Relaxed surfaces of BaV4O9 (P2/c)

Miller indices refer to the conventional cell with roughly a = 7.6 Å, b = 4.9 Å, c = 9.4 Å, beta = 111.4°. A slab's termination, or an adsorbate's site, needn't be the most stable one. Unless it was free, the lattice is the bulk crystal's, which may come from another functional.

A (101) slab with O2H added as an adsorbate (8 Ba, 1 H, 74 O and 32 V atoms, net moment 1 μB), relaxed in r2SCAN+U with the first 38 atoms held:
115
Lattice="9.9507 0 0 0 14.161 0 0 0 25.3503" pbc="T T F"
O 3.069 7.524 6.682
O 8.288 7.51 6.68
O 2.912 13.077 6.733
O 5.405 9.153 6.943
O 5.523 11.951 6.94
Ba 0.78 6.392 7.01
O 0.431 9.126 6.973
O 2.972 10.385 6.996
O 0.416 11.914 6.961
O 7.96 10.517 7.061
V 3.697 8.694 7.618
V 8.609 8.759 7.646
O 7.28 0.38 7.671
V 6.205 10.344 7.832
V 1.298 10.351 7.812
V 3.761 12.055 7.756
V 1.328 13.307 7.898
V 6.193 13.325 8.023
O 1.495 0.805 8.142
V 8.834 11.854 8.175
O 2.136 11.991 8.926
O 9.595 13.238 8.948
O 4.654 13.531 8.87
O 1.737 3.575 8.991
O 4.633 10.58 9.046
O 7.097 11.977 8.975
O 6.682 3.344 9.079
O 2.269 9.114 9.067
O 7.229 9.111 9.084
O 9.65 10.5 9.148
Ba 9.042 1.756 9.198
Ba 3.835 1.931 9.168
O 9.484 5.062 9.201
O 4.542 7.798 9.177
O 9.522 7.78 9.159
O 4.478 4.988 9.308
O 6.959 6.313 9.331
O 1.998 6.358 9.296
V 6.233 4.612 9.997
V 1.244 4.701 10.078
V 3.73 6.28 10.161
V 8.655 6.264 10.16
V 6.181 7.878 10.28
V 1.24 7.925 10.359
V 3.703 9.529 10.391
V 8.625 9.461 10.486
O 7.894 7.808 11.225
O 2.932 7.859 11.209
O 5.412 9.132 11.249
O 0.388 6.394 11.306
O 0.396 9.096 11.323
O 7.652 5.048 11.404
O 5.319 6.436 11.358
Ba 5.778 12.188 11.377
O 3.094 13.67 11.396
O 8.094 13.706 11.367
O 5.365 1.024 11.542
O 0.345 3.713 11.5
O 5.353 3.745 11.54
O 2.68 5.095 11.451
O 3.106 10.598 11.471
O 8.084 10.587 11.526
Ba 0.815 12.131 11.492
O 0.43 1.019 11.609
O 2.917 2.321 11.64
O 7.894 2.295 11.638
V 8.657 0.639 12.438
V 3.654 0.653 12.404
V 6.197 2.215 12.49
V 1.198 2.269 12.574
V 3.679 3.871 12.7
V 8.704 3.874 12.701
V 6.224 5.447 12.784
V 1.269 5.547 12.86
O 1.98 3.839 13.524
O 9.465 5.167 13.543
O 6.974 3.796 13.563
O 4.511 5.081 13.65
Ba 4.125 8.407 13.596
O 9.493 2.346 13.677
O 4.558 2.362 13.701
Ba 8.83 8.273 13.716
O 4.706 11.132 13.692
O 2.246 1.036 13.778
O 7.209 1.025 13.781
O 6.709 6.595 13.847
O 1.741 6.83 13.751
O 9.588 13.733 13.796
O 4.605 13.802 13.775
O 9.867 10.914 13.931
O 7.134 12.339 13.869
O 1.997 12.331 13.988
O 6.428 9.328 14.654
V 3.747 12.192 14.693
V 6.339 10.998 14.887
V 8.739 12.369 14.976
V 6.188 13.931 15.002
V 1.276 13.987 15.036
V 3.646 1.318 15.205
V 8.64 1.439 15.231
V 1.15 10.988 15.191
O 2.832 10.621 15.463
O 0.638 9.165 15.684
Ba 5.72 3.733 15.844
O 5.382 12.282 15.842
O 2.976 13.771 15.806
O 7.913 13.888 15.828
O 0.398 1.003 15.888
O 5.42 0.979 15.927
O 8.017 11.128 15.947
O 0.487 12.44 16.009
O 3.325 2.578 16.167
O 8.013 2.598 16.178
H 9.319 10.251 16.686
O 0.328 9.984 16.819

A (101) slab with O2H added as an adsorbate (8 Ba, 1 H, 74 O and 32 V atoms, net moment 1 μB), relaxed in r2SCAN+U with the first 38 atoms held:
115
Lattice="9.9507 0 0 0 14.161 0 0 0 25.3503" pbc="T T F"
O 3.069 7.524 6.682
O 8.288 7.51 6.68
O 2.912 13.077 6.733
O 5.405 9.153 6.943
O 5.523 11.951 6.94
Ba 0.78 6.392 7.01
O 0.431 9.126 6.973
O 2.972 10.385 6.996
O 0.416 11.914 6.961
O 7.96 10.517 7.061
V 3.697 8.694 7.618
V 8.609 8.759 7.646
O 7.28 0.38 7.671
V 6.205 10.344 7.832
V 1.298 10.351 7.812
V 3.761 12.055 7.756
V 1.328 13.307 7.898
V 6.193 13.325 8.023
O 1.495 0.805 8.142
V 8.834 11.854 8.175
O 2.136 11.991 8.926
O 9.595 13.238 8.948
O 4.654 13.531 8.87
O 1.737 3.575 8.991
O 4.633 10.58 9.046
O 7.097 11.977 8.975
O 6.682 3.344 9.079
O 2.269 9.114 9.067
O 7.229 9.111 9.084
O 9.65 10.5 9.148
Ba 9.042 1.756 9.198
Ba 3.835 1.931 9.168
O 9.484 5.062 9.201
O 4.542 7.798 9.177
O 9.522 7.78 9.159
O 4.478 4.988 9.308
O 6.959 6.313 9.331
O 1.998 6.358 9.296
V 6.232 4.612 9.992
V 1.24 4.705 10.067
V 3.73 6.284 10.155
V 8.653 6.27 10.158
V 6.183 7.885 10.286
V 1.238 7.926 10.36
V 3.7 9.534 10.398
V 8.624 9.459 10.49
O 7.898 7.808 11.234
O 2.931 7.859 11.207
O 5.412 9.14 11.245
O 0.384 6.393 11.299
O 0.398 9.099 11.328
O 7.65 5.043 11.396
O 2.681 5.078 11.432
O 5.32 6.44 11.361
Ba 5.793 12.162 11.399
O 3.087 13.656 11.418
O 8.112 13.667 11.42
O 0.342 3.712 11.495
O 5.35 3.731 11.528
O 3.102 10.618 11.46
O 8.09 10.601 11.514
Ba 0.795 12.132 11.499
O 0.427 1.006 11.607
O 5.348 0.997 11.58
O 2.914 2.303 11.642
O 7.885 2.272 11.637
V 3.626 0.642 12.43
V 8.665 0.629 12.467
V 6.195 2.209 12.488
V 1.188 2.265 12.566
V 3.682 3.878 12.685
V 8.693 3.873 12.689
V 1.258 5.495 12.833
V 6.24 5.456 12.778
O 1.987 3.812 13.517
O 9.453 5.153 13.542
O 6.966 3.795 13.552
O 4.516 5.097 13.629
Ba 4.128 8.237 13.605
O 4.545 2.387 13.701
O 9.489 2.356 13.667
O 1.777 6.742 13.721
O 7.203 1.037 13.794
O 2.204 1.058 13.814
O 6.735 6.595 13.845
Ba 8.979 8.29 13.761
O 4.657 11.082 13.766
O 4.559 13.836 13.845
O 7.116 12.336 13.92
O 9.613 13.818 13.867
O 2.048 12.452 13.973
O 9.721 10.909 14.068
O 6.469 9.359 14.711
V 3.819 12.216 14.726
V 6.335 11.01 14.961
O 1.326 9.147 15.147
V 1.281 11.097 15.065
V 8.705 12.322 15.082
V 1.267 14 15.144
V 6.179 13.992 15.056
V 3.618 1.466 15.206
V 8.652 1.456 15.225
Ba 5.768 3.818 15.841
O 0.4 1.078 15.916
O 5.374 1.068 15.932
O 2.422 8.529 15.863
O 2.893 10.99 15.859
O 5.362 12.372 15.881
O 2.834 13.967 15.911
O 7.888 13.964 15.859
O 0.481 12.55 15.983
O 8.033 2.643 16.145
O 3.32 2.745 16.139
O 7.894 11.271 16.116
H 2.824 9.358 16.241

A (101) slab with O2H added as an adsorbate (8 Ba, 1 H, 74 O and 32 V atoms, net moment 1 μB), relaxed in r2SCAN+U with the first 38 atoms held:
115
Lattice="9.9507 0 0 0 14.161 0 0 0 25.3503" pbc="T T F"
O 3.069 7.524 6.682
O 8.288 7.51 6.68
O 2.912 13.077 6.733
O 5.405 9.153 6.943
O 5.523 11.951 6.94
Ba 0.78 6.392 7.01
O 0.431 9.126 6.973
O 2.972 10.385 6.996
O 0.416 11.914 6.961
O 7.96 10.517 7.061
V 3.697 8.694 7.618
V 8.609 8.759 7.646
O 7.28 0.38 7.671
V 6.205 10.344 7.832
V 1.298 10.351 7.812
V 3.761 12.055 7.756
V 1.328 13.307 7.898
V 6.193 13.325 8.023
O 1.495 0.805 8.142
V 8.834 11.854 8.175
O 2.136 11.991 8.926
O 9.595 13.238 8.948
O 4.654 13.531 8.87
O 1.737 3.575 8.991
O 4.633 10.58 9.046
O 7.097 11.977 8.975
O 6.682 3.344 9.079
O 2.269 9.114 9.067
O 7.229 9.111 9.084
O 9.65 10.5 9.148
Ba 9.042 1.756 9.198
Ba 3.835 1.931 9.168
O 9.484 5.062 9.201
O 4.542 7.798 9.177
O 9.522 7.78 9.159
O 4.478 4.988 9.308
O 6.959 6.313 9.331
O 1.998 6.358 9.296
V 6.232 4.612 9.993
V 1.241 4.704 10.069
V 3.73 6.281 10.157
V 8.654 6.267 10.16
V 6.183 7.88 10.283
V 1.238 7.925 10.36
V 3.704 9.533 10.394
V 8.622 9.457 10.491
O 7.898 7.807 11.235
O 2.93 7.859 11.205
O 5.418 9.142 11.243
O 0.386 6.394 11.302
O 0.399 9.1 11.326
O 7.65 5.042 11.396
O 2.681 5.078 11.434
O 5.32 6.439 11.359
Ba 0.79 12.131 11.428
Ba 5.773 12.149 11.45
O 3.095 13.651 11.428
O 8.108 13.658 11.429
O 0.342 3.711 11.492
O 5.351 3.729 11.526
O 3.121 10.619 11.463
O 8.098 10.598 11.523
O 0.425 1.003 11.602
O 5.362 0.998 11.566
O 2.919 2.298 11.634
O 7.891 2.272 11.638
V 3.652 0.639 12.429
V 8.666 0.626 12.468
V 6.197 2.211 12.487
V 1.193 2.263 12.555
V 3.684 3.866 12.685
V 8.695 3.867 12.692
V 1.262 5.496 12.838
V 6.239 5.452 12.78
O 1.988 3.807 13.513
O 9.455 5.151 13.54
O 6.965 3.792 13.554
O 4.514 5.089 13.628
Ba 4.131 8.274 13.587
O 4.549 2.373 13.695
O 9.491 2.352 13.673
O 1.765 6.743 13.739
Ba 8.971 8.276 13.748
O 7.207 1.037 13.794
O 2.219 1.052 13.786
O 6.737 6.595 13.84
O 4.619 13.817 13.827
O 4.604 11.095 13.921
O 2.076 12.266 13.868
O 7.112 12.311 13.937
O 9.614 13.794 13.86
O 9.736 10.882 14.112
O 6.487 9.347 14.691
V 3.825 12.315 14.923
O 1.43 9.305 14.97
V 6.309 10.99 14.963
V 1.31 11.239 15.02
V 8.693 12.284 15.108
V 6.208 13.985 15.057
V 1.177 14.131 15.077
V 3.633 1.393 15.207
V 8.602 1.49 15.236
Ba 5.702 3.809 15.842
O 2.458 8.682 15.782
O 2.921 13.869 15.802
O 5.397 1.046 15.937
O 7.913 13.949 15.86
O 0.381 1.122 15.978
O 2.797 11.103 16.017
O 5.409 12.374 15.957
O 0.493 12.48 15.994
O 7.892 11.236 16.134
O 3.309 2.663 16.154
O 7.973 2.663 16.163
H 2.818 9.516 16.204

A (101) slab (8 Ba, 72 O and 32 V atoms), relaxed in r2SCAN+U with the first 38 atoms held:
112
Lattice="9.9507 0 0 0 14.161 0 0 0 25.3503" pbc="T T F"
O 3.069 7.524 6.682
O 8.288 7.51 6.68
O 2.912 13.077 6.733
O 5.405 9.153 6.943
O 5.523 11.951 6.94
Ba 0.78 6.392 7.01
O 0.431 9.126 6.973
O 2.972 10.385 6.996
O 0.416 11.914 6.961
O 7.96 10.517 7.061
V 3.697 8.694 7.618
V 8.609 8.759 7.646
O 7.28 0.38 7.671
V 6.205 10.344 7.832
V 1.298 10.351 7.812
V 3.761 12.055 7.756
V 1.328 13.307 7.898
V 6.193 13.325 8.023
O 1.495 0.805 8.142
V 8.834 11.854 8.175
O 2.136 11.991 8.926
O 9.595 13.238 8.948
O 4.654 13.531 8.87
O 1.737 3.575 8.991
O 4.633 10.58 9.046
O 7.097 11.977 8.975
O 6.682 3.344 9.079
O 2.269 9.114 9.067
O 7.229 9.111 9.084
O 9.65 10.5 9.148
Ba 9.042 1.756 9.198
Ba 3.835 1.931 9.168
O 9.484 5.062 9.201
O 4.542 7.798 9.177
O 9.522 7.78 9.159
O 4.478 4.988 9.308
O 6.959 6.313 9.331
O 1.998 6.358 9.296
V 6.233 4.611 9.997
V 1.246 4.7 10.079
V 3.729 6.279 10.163
V 8.654 6.262 10.158
V 6.176 7.878 10.277
V 1.242 7.926 10.36
V 3.703 9.534 10.394
V 8.626 9.462 10.486
O 7.89 7.81 11.227
O 2.934 7.861 11.211
O 5.413 9.135 11.247
O 0.385 6.397 11.311
O 0.397 9.097 11.32
O 7.651 5.047 11.404
O 5.317 6.435 11.358
Ba 0.808 12.159 11.433
Ba 5.805 12.196 11.392
O 3.097 13.701 11.358
O 8.114 13.693 11.377
O 5.371 1.029 11.535
O 0.345 3.712 11.498
O 5.357 3.746 11.544
O 2.677 5.1 11.454
O 3.097 10.606 11.464
O 8.099 10.594 11.525
O 0.436 1.011 11.61
O 2.918 2.331 11.633
O 7.903 2.286 11.647
V 3.653 0.661 12.393
V 8.673 0.616 12.463
V 6.206 2.21 12.493
V 1.198 2.266 12.572
V 3.674 3.867 12.699
V 8.704 3.862 12.697
V 6.215 5.433 12.781
V 1.265 5.551 12.867
O 1.977 3.846 13.524
O 9.459 5.165 13.541
O 6.974 3.79 13.562
Ba 4.153 8.405 13.603
O 9.501 2.344 13.678
O 4.558 2.356 13.698
O 4.504 5.075 13.652
Ba 8.801 8.194 13.674
O 4.72 11.125 13.678
O 4.63 13.792 13.749
O 7.219 1.018 13.786
O 2.25 1.051 13.77
O 1.709 6.837 13.778
O 2.047 12.397 13.843
O 9.59 13.725 13.822
O 6.685 6.58 13.856
O 7.159 12.32 13.911
O 9.788 10.639 14.157
O 6.46 9.327 14.645
V 3.809 12.237 14.656
V 6.335 10.994 14.9
V 1.309 11.125 14.972
V 6.226 13.927 15.015
V 1.24 14.017 15.032
V 8.736 12.291 15.135
V 3.643 1.312 15.204
V 8.642 1.446 15.241
O 2.848 10.493 15.428
Ba 5.714 3.723 15.845
O 5.358 12.301 15.838
O 2.97 13.754 15.772
O 0.41 1.041 15.907
O 5.412 0.97 15.915
O 7.92 13.911 15.866
O 0.516 12.448 15.98
O 7.879 11.203 16.09
O 3.32 2.569 16.169
O 8.009 2.614 16.174

A (101) slab with OH added as an adsorbate (8 Ba, 1 H, 73 O and 32 V atoms, net moment 1 μB), relaxed in r2SCAN+U with the first 38 atoms held:
114
Lattice="9.9507 0 0 0 14.161 0 0 0 25.3503" pbc="T T F"
O 3.069 7.524 6.682
O 8.288 7.51 6.68
O 2.912 13.077 6.733
O 5.405 9.153 6.943
O 5.523 11.951 6.94
Ba 0.78 6.392 7.01
O 0.431 9.126 6.973
O 2.972 10.385 6.996
O 0.416 11.914 6.961
O 7.96 10.517 7.061
V 3.697 8.694 7.618
V 8.609 8.759 7.646
O 7.28 0.38 7.671
V 6.205 10.344 7.832
V 1.298 10.351 7.812
V 3.761 12.055 7.756
V 1.328 13.307 7.898
V 6.193 13.325 8.023
O 1.495 0.805 8.142
V 8.834 11.854 8.175
O 2.136 11.991 8.926
O 9.595 13.238 8.948
O 4.654 13.531 8.87
O 1.737 3.575 8.991
O 4.633 10.58 9.046
O 7.097 11.977 8.975
O 6.682 3.344 9.079
O 2.269 9.114 9.067
O 7.229 9.111 9.084
O 9.65 10.5 9.148
Ba 9.042 1.756 9.198
Ba 3.835 1.931 9.168
O 9.484 5.062 9.201
O 4.542 7.798 9.177
O 9.522 7.78 9.159
O 4.478 4.988 9.308
O 6.959 6.313 9.331
O 1.998 6.358 9.296
V 6.232 4.614 9.997
V 1.244 4.703 10.074
V 3.736 6.286 10.164
V 8.649 6.267 10.153
V 6.175 7.89 10.294
V 1.245 7.925 10.362
V 3.698 9.531 10.4
V 8.627 9.462 10.477
O 7.895 7.81 11.23
O 2.93 7.86 11.217
O 5.401 9.14 11.242
O 0.386 6.397 11.316
O 0.398 9.1 11.326
O 2.682 5.089 11.449
O 7.653 5.051 11.409
O 5.327 6.43 11.355
Ba 0.814 12.163 11.407
O 3.094 13.703 11.367
O 8.07 13.681 11.394
O 5.363 1.045 11.545
O 0.346 3.712 11.505
O 5.353 3.745 11.547
O 3.105 10.628 11.452
O 8.094 10.632 11.46
Ba 5.789 12.083 11.453
O 0.419 1.007 11.614
O 2.907 2.327 11.627
O 7.894 2.291 11.643
V 8.643 0.628 12.442
V 3.641 0.684 12.379
V 6.205 2.22 12.501
V 1.196 2.26 12.576
V 3.686 3.883 12.7
V 8.7 3.871 12.697
V 6.228 5.465 12.791
V 1.268 5.512 12.854
O 1.986 3.818 13.526
O 9.458 5.157 13.55
O 6.971 3.797 13.564
Ba 8.947 8.187 13.636
O 9.504 2.35 13.687
O 4.539 2.367 13.705
O 4.514 5.088 13.655
Ba 4.041 8.432 13.74
O 4.663 13.816 13.729
O 2.244 1.025 13.78
O 7.235 1.022 13.795
O 1.721 6.775 13.774
O 9.571 13.732 13.81
O 6.735 6.59 13.87
O 9.526 10.936 13.901
O 4.532 11.076 13.877
O 2.083 12.344 13.903
O 6.996 12.295 13.995
O 6.663 9.523 14.062
V 3.874 12.428 14.686
V 1.106 11.006 14.781
V 8.644 12.379 14.965
V 1.232 13.935 15.037
V 6.197 13.914 15.048
O 2.026 9.65 15.074
V 6.344 10.779 15.094
V 3.615 1.38 15.22
V 8.663 1.44 15.221
Ba 5.739 3.751 15.843
O 2.953 13.793 15.818
O 0.41 0.981 15.902
O 5.406 1.029 15.89
O 0.455 12.345 15.9
O 5.354 12.44 15.904
O 7.96 13.844 15.858
O 7.797 10.996 15.989
O 3.298 2.634 16.182
O 8.029 2.586 16.174
O 5.234 9.768 16.181
H 4.838 10.299 16.88

A (101) slab with OH added as an adsorbate (8 Ba, 1 H, 73 O and 32 V atoms, net moment 1 μB), relaxed in r2SCAN+U with the first 38 atoms held:
114
Lattice="9.9507 0 0 0 14.161 0 0 0 25.3503" pbc="T T F"
O 3.069 7.524 6.682
O 8.288 7.51 6.68
O 2.912 13.077 6.733
O 5.405 9.153 6.943
O 5.523 11.951 6.94
Ba 0.78 6.392 7.01
O 0.431 9.126 6.973
O 2.972 10.385 6.996
O 0.416 11.914 6.961
O 7.96 10.517 7.061
V 3.697 8.694 7.618
V 8.609 8.759 7.646
O 7.28 0.38 7.671
V 6.205 10.344 7.832
V 1.298 10.351 7.812
V 3.761 12.055 7.756
V 1.328 13.307 7.898
V 6.193 13.325 8.023
O 1.495 0.805 8.142
V 8.834 11.854 8.175
O 2.136 11.991 8.926
O 9.595 13.238 8.948
O 4.654 13.531 8.87
O 1.737 3.575 8.991
O 4.633 10.58 9.046
O 7.097 11.977 8.975
O 6.682 3.344 9.079
O 2.269 9.114 9.067
O 7.229 9.111 9.084
O 9.65 10.5 9.148
Ba 9.042 1.756 9.198
Ba 3.835 1.931 9.168
O 9.484 5.062 9.201
O 4.542 7.798 9.177
O 9.522 7.78 9.159
O 4.478 4.988 9.308
O 6.959 6.313 9.331
O 1.998 6.358 9.296
V 6.233 4.614 9.998
V 1.244 4.704 10.072
V 3.738 6.287 10.163
V 8.647 6.268 10.155
V 6.176 7.893 10.299
V 1.247 7.924 10.363
V 3.697 9.532 10.404
V 8.626 9.459 10.477
O 7.897 7.809 11.231
O 2.93 7.859 11.219
O 5.397 9.138 11.244
O 0.388 6.398 11.32
O 0.4 9.101 11.323
Ba 0.788 12.169 11.342
O 7.653 5.049 11.411
O 2.682 5.086 11.447
O 5.328 6.428 11.354
O 3.107 10.636 11.449
O 8.105 10.657 11.429
O 3.078 13.693 11.366
O 8.092 13.68 11.413
O 0.344 3.716 11.507
O 5.353 3.734 11.542
Ba 5.796 12.095 11.47
O 0.421 1.009 11.612
O 5.356 1.025 11.567
O 2.904 2.319 11.632
O 7.896 2.284 11.651
V 3.624 0.664 12.388
V 8.662 0.626 12.466
V 6.203 2.217 12.499
V 1.188 2.266 12.575
V 3.687 3.878 12.697
V 8.697 3.87 12.703
V 6.231 5.47 12.794
V 1.273 5.505 12.853
O 1.99 3.815 13.529
O 6.966 3.8 13.565
O 4.514 5.087 13.65
O 9.463 5.155 13.552
Ba 9.01 8.167 13.644
O 4.525 2.366 13.705
O 9.509 2.353 13.697
O 4.623 13.811 13.746
O 2.21 1.01 13.789
O 7.247 1.052 13.808
O 1.735 6.766 13.778
Ba 4.04 8.396 13.782
O 9.594 10.905 13.815
O 6.736 6.598 13.868
O 6.774 9.565 13.868
O 2.094 12.238 13.856
O 9.587 13.754 13.852
O 4.505 11.044 13.966
O 7.018 12.411 13.98
V 1.085 11.119 14.714
V 3.957 12.463 14.83
V 6.255 10.734 14.899
V 6.258 13.945 15.045
V 1.177 13.986 15.04
O 1.793 9.675 15.069
V 8.57 12.253 15.067
V 3.611 1.378 15.21
V 8.649 1.438 15.245
Ba 5.729 3.745 15.842
O 2.923 13.764 15.796
O 5.388 1.046 15.867
O 0.495 12.284 15.922
O 5.394 12.458 15.941
O 7.929 13.888 15.908
O 0.409 0.983 15.971
O 5.234 9.554 16.04
O 7.892 11.034 16.007
O 3.274 2.623 16.174
O 8.028 2.605 16.184
H 5.308 9.726 16.983

A (101) slab with OH added as an adsorbate (8 Ba, 1 H, 73 O and 32 V atoms, net moment 1 μB), relaxed in r2SCAN+U with the first 38 atoms held:
114
Lattice="9.9507 0 0 0 14.161 0 0 0 25.3503" pbc="T T F"
O 3.069 7.524 6.682
O 8.288 7.51 6.68
O 2.912 13.077 6.733
O 5.405 9.153 6.943
O 5.523 11.951 6.94
Ba 0.78 6.392 7.01
O 0.431 9.126 6.973
O 2.972 10.385 6.996
O 0.416 11.914 6.961
O 7.96 10.517 7.061
V 3.697 8.694 7.618
V 8.609 8.759 7.646
O 7.28 0.38 7.671
V 6.205 10.344 7.832
V 1.298 10.351 7.812
V 3.761 12.055 7.756
V 1.328 13.307 7.898
V 6.193 13.325 8.023
O 1.495 0.805 8.142
V 8.834 11.854 8.175
O 2.136 11.991 8.926
O 9.595 13.238 8.948
O 4.654 13.531 8.87
O 1.737 3.575 8.991
O 4.633 10.58 9.046
O 7.097 11.977 8.975
O 6.682 3.344 9.079
O 2.269 9.114 9.067
O 7.229 9.111 9.084
O 9.65 10.5 9.148
Ba 9.042 1.756 9.198
Ba 3.835 1.931 9.168
O 9.484 5.062 9.201
O 4.542 7.798 9.177
O 9.522 7.78 9.159
O 4.478 4.988 9.308
O 6.959 6.313 9.331
O 1.998 6.358 9.296
V 6.233 4.614 9.998
V 1.245 4.703 10.074
V 3.736 6.286 10.164
V 8.65 6.267 10.156
V 6.176 7.889 10.294
V 1.247 7.923 10.363
V 3.697 9.529 10.398
V 8.626 9.459 10.479
O 7.895 7.81 11.231
O 2.933 7.859 11.217
O 5.399 9.139 11.241
O 0.388 6.397 11.316
O 0.398 9.097 11.322
O 2.683 5.09 11.449
O 7.654 5.051 11.412
O 5.328 6.429 11.355
O 3.096 10.631 11.439
Ba 0.798 12.166 11.35
O 3.081 13.701 11.357
O 8.086 13.678 11.419
O 0.345 3.717 11.507
O 5.356 3.74 11.546
O 8.109 10.64 11.46
Ba 5.79 12.083 11.477
O 0.424 1.019 11.607
O 5.362 1.036 11.555
O 2.908 2.325 11.634
O 7.898 2.289 11.648
V 3.634 0.668 12.381
V 8.661 0.638 12.454
V 6.204 2.218 12.501
V 1.194 2.27 12.577
V 3.687 3.88 12.699
V 8.702 3.875 12.704
V 6.229 5.467 12.794
V 1.274 5.521 12.857
O 1.989 3.822 13.529
O 6.971 3.801 13.567
O 9.463 5.16 13.553
O 4.537 2.365 13.704
O 9.51 2.352 13.696
O 4.515 5.084 13.654
Ba 8.952 8.195 13.658
Ba 4.097 8.437 13.746
O 4.646 13.813 13.725
O 2.227 1.015 13.785
O 7.253 1.037 13.806
O 1.731 6.787 13.774
O 2.093 12.279 13.846
O 9.616 13.741 13.811
O 6.718 6.605 13.869
O 9.673 10.831 13.863
O 4.466 11.071 13.866
O 6.68 9.567 13.965
O 6.972 12.33 14.003
V 1.159 11.119 14.749
V 3.975 12.424 14.752
V 8.696 12.377 14.962
V 6.27 13.913 15.047
V 1.219 13.977 15.045
O 1.973 9.742 15.142
V 6.425 10.781 15.072
V 3.63 1.36 15.208
V 8.649 1.456 15.252
Ba 5.723 3.74 15.844
O 2.949 13.763 15.786
O 0.41 0.978 15.945
O 5.399 1.01 15.866
O 0.569 12.277 15.949
O 5.404 12.4 15.932
O 7.94 13.903 15.906
O 7.859 10.883 15.962
O 5.273 9.715 16.101
O 3.295 2.602 16.179
O 8.032 2.622 16.192
H 4.907 10.202 16.847

A (101) slab with O added as an adsorbate (8 Ba, 73 O and 32 V atoms), relaxed in r2SCAN+U with the first 38 atoms held:
113
Lattice="9.9507 0 0 0 14.161 0 0 0 25.3503" pbc="T T F"
O 3.069 7.524 6.682
O 8.288 7.51 6.68
O 2.912 13.077 6.733
O 5.405 9.153 6.943
O 5.523 11.951 6.94
Ba 0.78 6.392 7.01
O 0.431 9.126 6.973
O 2.972 10.385 6.996
O 0.416 11.914 6.961
O 7.96 10.517 7.061
V 3.697 8.694 7.618
V 8.609 8.759 7.646
O 7.28 0.38 7.671
V 6.205 10.344 7.832
V 1.298 10.351 7.812
V 3.761 12.055 7.756
V 1.328 13.307 7.898
V 6.193 13.325 8.023
O 1.495 0.805 8.142
V 8.834 11.854 8.175
O 2.136 11.991 8.926
O 9.595 13.238 8.948
O 4.654 13.531 8.87
O 1.737 3.575 8.991
O 4.633 10.58 9.046
O 7.097 11.977 8.975
O 6.682 3.344 9.079
O 2.269 9.114 9.067
O 7.229 9.111 9.084
O 9.65 10.5 9.148
Ba 9.042 1.756 9.198
Ba 3.835 1.931 9.168
O 9.484 5.062 9.201
O 4.542 7.798 9.177
O 9.522 7.78 9.159
O 4.478 4.988 9.308
O 6.959 6.313 9.331
O 1.998 6.358 9.296
V 6.234 4.612 9.999
V 1.244 4.703 10.075
V 3.735 6.283 10.16
V 8.65 6.264 10.159
V 6.177 7.886 10.29
V 1.244 7.924 10.363
V 3.702 9.541 10.402
V 8.631 9.451 10.473
O 7.896 7.809 11.233
O 2.932 7.866 11.216
O 5.405 9.136 11.243
O 0.387 6.395 11.309
O 0.401 9.1 11.324
Ba 0.794 12.177 11.339
O 3.061 13.706 11.341
O 2.681 5.09 11.447
O 7.649 5.054 11.41
O 5.321 6.434 11.356
O 8.105 10.637 11.442
O 8.113 13.712 11.381
O 0.347 3.723 11.513
O 5.353 3.736 11.542
O 3.148 10.638 11.479
Ba 5.841 12.079 11.503
O 0.425 1.025 11.61
O 5.361 1.017 11.586
O 2.912 2.317 11.64
O 7.894 2.301 11.649
V 3.624 0.643 12.387
V 8.662 0.648 12.458
V 6.202 2.224 12.507
V 1.196 2.271 12.583
V 3.684 3.876 12.696
V 8.696 3.88 12.705
V 6.227 5.473 12.795
V 1.259 5.513 12.853
O 1.99 3.82 13.53
O 6.963 3.817 13.569
O 4.512 5.088 13.648
O 9.453 5.167 13.553
O 4.521 2.364 13.708
O 9.521 2.369 13.7
Ba 4.032 8.311 13.69
Ba 8.888 8.28 13.688
O 4.602 13.727 13.717
O 2.218 0.996 13.793
O 7.264 1.111 13.815
O 1.736 6.765 13.773
O 9.548 10.962 13.767
O 9.601 13.773 13.84
O 6.708 6.623 13.859
O 2.102 12.22 13.886
O 7.064 12.588 13.869
O 6.608 9.611 14.043
O 4.367 10.87 14.342
V 1.032 11.114 14.699
V 3.932 12.488 14.904
O 1.633 9.626 15.045
V 8.514 12.301 14.992
V 6.303 13.923 14.994
V 1.169 13.973 15.037
V 3.617 1.395 15.215
V 8.665 1.468 15.25
V 6.044 10.545 15.322
O 5.372 1.022 15.812
O 2.931 13.754 15.828
Ba 5.742 3.731 15.861
O 7.808 11.077 15.938
O 0.445 12.279 15.902
O 5.467 12.415 15.931
O 7.947 13.918 15.906
O 0.427 0.985 15.966
O 3.278 2.634 16.184
O 8.055 2.631 16.199
O 5.463 9.476 16.368
